Relaxed surfaces of Cr6CN3 (R3)

Miller indices refer to the conventional cell with roughly a = 4.9 Å, c = 13.8 Å. A slab's termination, or an adsorbate's site, needn't be the most stable one. Unless it was free, the lattice is the bulk crystal's, which may come from another functional.

A (11-23) slab (10 C, 60 Cr and 30 N atoms), relaxed in r2SCAN with the first 36 atoms held:
100
Lattice="8.357 0 0 -2.7635 10.5731 0 0 0 25.1283" pbc="T T F"
Cr 5.488 2.899 10.542
Cr 2.792 2.96 10.531
Cr 1.411 8.246 10.531
Cr 4.106 8.186 10.542
Cr -0.05 2.992 10.62
Cr -1.431 8.278 10.62
N -0.013 4.861 11.409
N -1.395 10.148 11.409
N 5.505 4.623 11.526
N 4.124 9.91 11.526
Cr 6.898 1.232 12.313
Cr 5.517 6.519 12.313
Cr 1.407 1.306 12.384
Cr 4.08 1.255 12.448
Cr 2.698 6.542 12.448
Cr 0.025 6.592 12.384
N 2.758 2.784 12.503
N 1.376 8.07 12.503
C -0.06 2.55 12.641
C -1.441 7.837 12.641
Cr 1.304 4.036 12.735
Cr 6.966 4.097 12.724
Cr -0.077 9.323 12.735
Cr 5.584 9.383 12.724
Cr 4.124 4.129 12.813
Cr 2.742 9.415 12.813
N 5.542 0.711 13.602
N 4.16 5.998 13.602
N 2.703 0.474 13.719
N 1.322 5.76 13.719
Cr 2.715 2.369 14.506
Cr 1.333 7.656 14.506
Cr -0.104 2.392 14.641
Cr 5.58 2.443 14.577
Cr -1.486 7.678 14.641
Cr 4.199 7.729 14.577
N 5.566 2.347 7.354
N 4.184 7.633 7.354
C -0.096 0.398 7.98
Cr 5.592 4.205 7.976
C -1.477 5.684 7.98
Cr 4.211 9.491 7.976
N 2.796 0.506 8.08
Cr -0.042 4.33 8.125
Cr 2.704 4.298 8.062
N 1.415 5.792 8.08
Cr -1.424 9.617 8.125
Cr 1.322 9.584 8.062
Cr 6.935 1.797 8.349
Cr 5.553 7.083 8.349
Cr 1.344 1.744 8.422
Cr 4.137 1.873 8.38
Cr -0.038 7.031 8.422
Cr 2.755 7.159 8.38
N 4.158 3.756 9.235
N 2.776 9.043 9.235
N 1.346 3.502 9.317
N -0.036 8.789 9.317
Cr 2.738 0.121 10.081
Cr 1.356 5.407 10.081
Cr 8.283 0.137 10.19
Cr 5.598 0.182 10.178
Cr 6.902 5.423 10.19
Cr 4.216 5.469 10.178
N 6.942 1.644 10.323
N 5.56 6.931 10.323
C 4.129 1.425 10.475
C 2.748 6.712 10.475
N 6.935 3.918 14.708
N 5.553 9.205 14.708
C 4.118 3.678 14.829
C 2.737 8.964 14.829
Cr 5.474 5.169 14.933
Cr 4.092 10.456 14.933
Cr -0.041 5.239 15.022
Cr 2.782 5.217 14.971
Cr -1.423 10.526 15.022
Cr 1.4 10.504 14.971
N 1.352 1.825 15.826
N -0.029 7.111 15.826
N 6.864 1.586 15.888
N 5.482 6.873 15.888
Cr 6.883 3.514 16.732
Cr 1.338 3.601 16.71
Cr 5.502 8.8 16.732
Cr -0.044 8.888 16.71
Cr 4.082 3.556 16.832
Cr 2.7 8.842 16.832
Cr 2.694 0.984 17.034
N 2.769 4.979 17.021
Cr 1.312 6.271 17.034
N 1.387 10.266 17.021
Cr -0.01 1.064 17.059
Cr -1.392 6.35 17.059
Cr 5.442 1.149 17.151
C -0.133 4.818 17.226
Cr 4.061 6.435 17.151
C -1.514 10.105 17.226
N 5.46 2.979 17.78
N 4.078 8.266 17.78

A (10-14) slab (4 C, 24 Cr and 12 N atoms, net moment 0.7 μB), relaxed in r2SCAN with the first 16 atoms held:
40
Lattice="4.9404 0 0 -0.0252 7.2723 0 0 0 24.2246" pbc="T T F"
Cr 3.355 1.082 10.69
Cr 1.737 4.721 10.659
N 2.537 2.856 10.855
C 2.541 6.477 10.851
N 0.084 0.419 11.523
N 0.075 4.051 11.517
Cr 0.87 2.177 11.691
Cr 4.244 5.823 11.688
Cr 3.454 3.245 12.533
Cr 1.647 6.889 12.534
Cr 4.241 0.641 13.356
Cr 0.894 4.274 13.387
C 0.105 2.396 13.548
N 0.075 6.048 13.552
N 2.563 3.611 14.219
N 2.554 7.243 14.214
Cr 1.564 0.439 7.138
Cr 3.483 3.932 7.152
C 0.224 3.223 7.962
Cr 4.222 1.476 8.115
Cr 0.861 5.148 8.115
N 4.914 6.893 8.074
N 2.466 0.828 8.807
N 2.631 4.457 8.796
Cr 1.739 2.618 9.008
Cr 3.31 6.248 8.986
Cr 0.947 0.025 9.818
Cr 4.137 3.649 9.807
Cr 1.787 1.733 14.403
Cr 3.367 5.369 14.381
Cr 4.118 2.804 15.277
Cr 0.975 6.458 15.259
Cr 3.338 0.192 16.013
Cr 1.8 3.881 16.015
N 2.572 1.983 16.246
C 2.511 5.624 16.317
Cr 0.784 1.453 16.857
N 0.135 3.311 16.883
Cr 4.398 5.097 16.861
N 0.018 6.963 16.866

A (01-12) slab (4 C, 24 Cr and 12 N atoms, net moment 0.5 μB), relaxed in r2SCAN with the first 16 atoms held:
40
Lattice="4.9404 0 0 0.0428 5.466 0 0 0 27.3879" pbc="T T F"
N 2.485 0.348 11.246
N 0.04 3.076 11.252
Cr 4.073 1.475 11.873
Cr 3.419 4.209 11.882
N 2.501 2.616 12.538
C 0.07 5.348 12.554
Cr 1.73 0.814 13.063
Cr 0.835 3.552 13.072
Cr 3.32 2.742 14.316
Cr 4.206 5.444 14.318
N 2.501 0.934 14.839
N 0.049 3.672 14.834
Cr 0.94 2.067 15.47
Cr 1.636 4.799 15.461
N 0.022 0.475 16.125
C 2.531 3.206 16.142
Cr 4.056 4.331 7.231
Cr 3.433 1.575 7.253
N 0.123 2.59 7.531
N 2.424 5.321 7.521
Cr 0.924 0.977 8.23
Cr 1.614 3.698 8.25
N 4.972 4.812 8.936
C 2.56 2.085 8.969
Cr 3.263 0.237 9.492
Cr 4.25 2.989 9.478
Cr 1.696 2.122 10.718
Cr 0.869 4.878 10.726
Cr 3.307 1.413 16.671
Cr 4.228 4.148 16.67
Cr 0.836 0.578 17.877
Cr 1.743 3.302 17.907
N 2.472 1.479 18.43
N 0.094 4.227 18.456
Cr 4.095 2.578 19.105
Cr 3.443 5.319 19.113
N 2.622 3.694 19.826
C 4.822 0.994 19.944
Cr 1.606 1.932 20.132
Cr 0.993 4.698 20.143

A (2-1-13) slab (10 C, 60 Cr and 30 N atoms), relaxed in r2SCAN with the first 36 atoms held:
100
Lattice="8.357 0 0 -2.7427 10.6418 0 0 0 25.0596" pbc="T T F"
Cr -0.036 1.799 10.483
Cr 5.625 1.842 10.526
Cr -1.407 7.12 10.483
Cr 4.254 7.163 10.526
Cr 2.784 1.787 10.603
Cr 1.412 7.108 10.603
C 1.402 5.192 11.383
C 0.031 10.513 11.383
N 5.591 0.117 11.498
N 4.219 5.438 11.498
Cr 4.176 3.553 12.29
Cr 2.805 8.873 12.29
Cr 1.358 3.454 12.385
Cr 7.042 3.536 12.391
Cr -0.014 8.775 12.385
Cr 5.671 8.857 12.391
N -0.018 1.964 12.461
N -1.39 7.285 12.461
N 2.82 2.195 12.591
N 1.449 7.516 12.591
Cr 4.138 0.636 12.661
Cr 1.442 0.678 12.705
Cr 0.07 5.999 12.705
Cr 2.766 5.956 12.661
Cr 6.957 0.624 12.781
Cr 5.586 5.944 12.781
C 5.575 4.028 13.562
C 4.204 9.349 13.562
N 0.036 4.274 13.676
N -1.336 9.595 13.676
Cr -0.007 2.389 14.469
Cr -1.379 7.71 14.469
Cr 5.531 2.291 14.564
Cr 2.859 2.372 14.569
Cr 4.16 7.611 14.564
Cr 1.487 7.693 14.569
N 5.554 2.432 7.312
N 4.182 7.753 7.312
Cr 5.503 0.612 7.957
Cr 4.132 5.933 7.957
Cr 2.801 0.441 8.14
Cr 0.067 0.491 8.056
N -0.048 4.287 8.079
N 2.869 4.443 8.109
Cr -1.305 5.812 8.056
Cr 1.43 5.762 8.14
N -1.42 9.608 8.079
N 1.498 9.764 8.109
Cr 4.159 2.973 8.313
Cr 2.788 8.294 8.313
Cr 6.946 2.933 8.353
Cr 1.41 3.034 8.397
Cr 5.575 8.254 8.353
Cr 0.038 8.355 8.397
C 6.937 0.987 9.224
C 5.566 6.308 9.224
N 1.416 1.281 9.285
N 0.045 6.602 9.285
Cr -0.019 4.705 10.093
Cr -1.39 10.026 10.093
Cr 5.54 4.586 10.192
Cr 2.862 4.67 10.168
Cr 4.169 9.907 10.192
Cr 1.491 9.991 10.168
N 4.172 3.12 10.298
N 2.801 8.441 10.298
N 7.002 3.331 10.445
N 5.63 8.652 10.445
N 4.169 0.829 14.612
N 2.797 6.149 14.612
N 6.986 1.032 14.741
N 5.615 6.353 14.741
Cr 4.242 4.844 14.894
Cr 6.946 4.829 14.876
Cr 5.575 10.15 14.876
Cr 2.87 10.165 14.894
Cr 1.423 4.813 14.971
Cr 0.052 10.134 14.971
C 1.404 2.907 15.743
C 0.033 8.228 15.743
N 4.241 3.132 15.906
N 2.87 8.453 15.906
Cr 1.409 1.123 16.723
Cr 7.013 1.205 16.749
Cr 4.202 1.289 16.694
Cr 0.038 6.444 16.723
Cr 5.642 6.526 16.749
Cr 2.83 6.61 16.694
Cr 0.044 3.732 16.938
N 6.96 5.061 16.917
Cr -1.327 9.053 16.938
N 5.589 10.382 16.917
Cr 2.75 3.718 16.989
N 1.493 5.214 16.99
Cr 1.378 9.039 16.989
N 0.122 10.535 16.99
Cr 5.706 3.574 17.107
Cr 4.334 8.895 17.107
C 5.578 1.505 17.815
C 4.207 6.826 17.815

A (11-26) slab (8 C, 48 Cr and 24 N atoms, net moment 0.2 μB), relaxed in r2SCAN with the first 34 atoms held:
80
Lattice="7.3392 0 0 -3.1786 7.7288 0 0 0 26.8925" pbc="T T F"
N 2.205 2.409 10.773
N 5.88 2.404 10.771
N 0.279 7.584 10.96
C 3.937 7.595 10.977
Cr 0.384 1.702 11.136
Cr -1.619 6.816 11.092
Cr -0.607 4.184 11.212
Cr 3.006 1.248 12.264
Cr 2.03 3.762 12.294
Cr 0.853 6.326 12.337
N -1.033 5.59 12.481
N 2.643 5.585 12.479
N 0.22 3.036 12.668
C 3.877 3.047 12.685
Cr 5.661 2.268 12.8
Cr 4.486 4.883 12.844
Cr 3.494 7.365 12.92
Cr 0.794 1.778 14.045
Cr -0.232 4.429 13.972
Cr -1.208 6.943 14.002
N 2.584 1.037 14.187
N 6.247 1.042 14.189
C 0.64 6.228 14.393
N 4.322 6.217 14.376
Cr 2.423 5.448 14.508
Cr 4.426 0.335 14.552
Cr 3.435 2.817 14.628
Cr 6.072 2.395 15.71
Cr 3.869 7.61 15.68
Cr 4.896 4.959 15.753
N -0.654 4.218 15.895
N 3.01 4.223 15.897
C 0.581 1.68 16.101
N 4.263 1.669 16.084
Cr -0.852 7.134 7.214
C 3.119 1.213 7.276
N 1.804 3.79 7.263
Cr -0.033 4.443 7.259
Cr 1.219 1.941 7.404
N 5.484 3.792 7.429
N 6.818 1.216 7.546
Cr 4.941 0.591 7.696
Cr 3.711 3.072 7.652
Cr 2.564 5.539 7.796
Cr -1.07 2.616 8.815
Cr -2.033 5.089 8.853
Cr 4.16 7.706 8.884
N -1.427 6.922 9.095
N 2.261 6.987 9.06
N 3.471 4.422 9.233
Cr 1.614 3.62 9.313
C -0.18 4.405 9.331
Cr 2.615 1.023 9.449
Cr 0.443 6.265 9.357
Cr 5.28 0.585 10.591
Cr 4.09 3.167 10.616
Cr 3.069 5.816 10.568
Cr 2.36 0.883 16.23
Cr 1.179 3.512 16.244
Cr 0.188 5.978 16.331
Cr 3.791 3.051 17.441
Cr 4.855 0.45 17.52
Cr 2.825 5.563 17.486
N -0.185 7.399 17.64
N 3.453 7.399 17.552
N 1.021 4.789 17.804
C 4.709 4.884 17.804
Cr -0.889 4.061 17.961
Cr -2.044 6.726 17.98
Cr 0.148 1.439 18.092
Cr 0.708 6.264 19.063
Cr 2.754 0.973 19.212
Cr 1.481 3.445 19.155
N -0.382 2.849 19.338
N 0.985 0.255 19.443
N 3.319 2.831 19.431
Cr 5.217 2.113 19.463
C 4.614 0.257 19.75
Cr 4.044 4.634 19.734
Cr 3.296 7.335 19.667

A (10-17) slab (12 C, 72 Cr and 36 N atoms), relaxed in r2SCAN with the first 50 atoms held:
120
Lattice="9.717 0 0 -2.61 10.9476 0 0 0 25.8699" pbc="T T F"
Cr 2.988 6.766 10.783
Cr 7.847 6.766 10.783
Cr 3.867 1.984 11.083
Cr 8.726 1.984 11.083
N -0.372 9.732 11.062
N 4.486 9.732 11.062
N 4.679 0.206 11.444
N 9.538 0.206 11.444
Cr 0.46 7.965 11.417
Cr 5.319 7.965 11.417
Cr 1.293 3.205 11.745
Cr 6.151 3.205 11.745
C -0.324 6.195 11.989
C 4.534 6.195 11.989
Cr -2.027 9.367 12.031
Cr 2.832 9.367 12.031
Cr 3.786 4.417 12.273
Cr 8.645 4.417 12.273
N 2.109 7.593 12.353
N 6.968 7.593 12.353
Cr 0.468 10.605 12.605
Cr 5.326 10.605 12.605
N -0.283 2.623 12.884
N 4.575 2.623 12.884
Cr 1.346 5.822 12.904
Cr 6.205 5.822 12.904
Cr 0.55 0.856 13.238
Cr 5.408 0.856 13.238
N 2.158 4.045 13.265
N 7.017 4.045 13.265
Cr -1.228 7.044 13.566
Cr 3.631 7.044 13.566
C 2.014 10.033 13.811
C 6.872 10.033 13.811
Cr 2.921 2.258 13.852
Cr 7.779 2.258 13.852
Cr 1.266 8.255 14.095
Cr 6.124 8.255 14.095
N 2.199 0.484 14.174
N 7.057 0.484 14.174
Cr 0.557 3.496 14.426
Cr 5.415 3.496 14.426
N 2.055 6.462 14.705
N 6.913 6.462 14.705
Cr -1.174 9.661 14.726
Cr 3.684 9.661 14.726
Cr 2.887 4.695 15.06
Cr 7.746 4.695 15.06
N -0.363 7.884 15.087
N 4.496 7.884 15.087
Cr 0.448 9.843 7.23
Cr 5.306 9.843 7.23
N -0.16 1.982 7.591
N 4.698 1.982 7.591
Cr 0.563 0.305 7.968
Cr 5.421 0.305 7.968
Cr -1.151 6.44 8.08
Cr 3.708 6.44 8.08
C 2.192 9.362 8.063
C 7.05 9.362 8.063
Cr 3.077 1.673 8.368
Cr 7.936 1.673 8.368
N -0.325 10.876 8.721
N 4.534 10.876 8.721
Cr 1.427 7.719 8.757
Cr 6.286 7.719 8.757
Cr 0.572 2.897 8.985
Cr 5.43 2.897 8.985
N 2.16 5.874 9.166
N 7.019 5.874 9.166
Cr -1.061 9.041 9.227
Cr 3.797 9.041 9.227
N -0.274 7.268 9.602
N 4.585 7.268 9.602
Cr 2.945 4.204 9.709
Cr 7.804 4.204 9.709
Cr 1.238 10.266 9.899
Cr 6.096 10.266 9.899
C 2.166 2.418 10.114
C 7.025 2.418 10.114
Cr 0.549 5.516 10.195
Cr 5.408 5.516 10.195
Cr 1.462 0.593 10.432
Cr 6.32 0.593 10.432
N -0.236 3.786 10.566
N 4.622 3.786 10.566
Cr 1.068 10.872 15.437
Cr 5.926 10.872 15.437
C 2.112 2.881 15.657
C 6.971 2.881 15.657
Cr 0.387 6.131 15.678
Cr 5.245 6.131 15.678
Cr 1.317 1.133 15.9
Cr 6.175 1.133 15.9
N -0.304 4.312 16.039
N 4.555 4.312 16.039
Cr 2.822 7.391 16.255
Cr 7.681 7.391 16.255
Cr 3.87 2.466 16.427
Cr 8.729 2.466 16.427
N -0.528 10.295 16.517
N 4.33 10.295 16.517
Cr 0.278 8.557 16.838
Cr 5.137 8.557 16.838
N 4.592 0.801 16.914
N 9.45 0.801 16.914
Cr 1.283 3.969 17.192
Cr 6.142 3.969 17.192
Cr -2.218 9.976 17.368
Cr 2.641 9.976 17.368
C -0.473 6.841 17.507
C 4.386 6.841 17.507
Cr -1.16 5.097 17.641
Cr 3.698 5.097 17.642
N 1.889 8.336 17.793
N 6.747 8.336 17.793
Cr 1.34 6.551 18.186
Cr 6.199 6.551 18.186
N 2.17 4.811 18.519
N 7.028 4.81 18.519
